Relaxed surfaces of BiRhPd5Mg5 (Pmmm)

Miller indices refer to the conventional cell with roughly a = 6.4 Å, b = 3.2 Å, c = 19.1 Å. A slab's termination, or an adsorbate's site, needn't be the most stable one. Unless it was free, the lattice is the bulk crystal's, which may come from another functional.

A (001) slab (2 Bi, 10 Mg, 10 Pd and 2 Rh atoms), relaxed in r2SCAN with the first 12 atoms held:
24
Lattice="3.21 0 0 0 6.4373 0 0 0 31.7496" pbc="T T F"
Pd 1.605 0 12.205
Pd 1.605 3.219 12.183
Mg 0 1.618 13.714
Mg 0 4.819 13.714
Pd 1.605 0 15.244
Pd 1.605 3.219 15.255
Mg 0 1.604 16.775
Mg 0 4.834 16.775
Pd 1.605 0 18.306
Pd 1.605 3.219 18.295
Mg 0 1.618 19.836
Mg 0 4.819 19.836
Bi 0 1.59 7.33
Bi 0 4.847 7.33
Rh 1.605 0 9.031
Pd 1.605 3.219 9.127
Mg 0 1.575 10.628
Mg 0 4.862 10.628
Pd 1.605 0 21.324
Pd 1.605 3.219 21.349
Mg 0 1.581 22.927
Mg 0 4.856 22.927
Rh 1.605 0 24.171
Pd 1.605 3.219 24.212
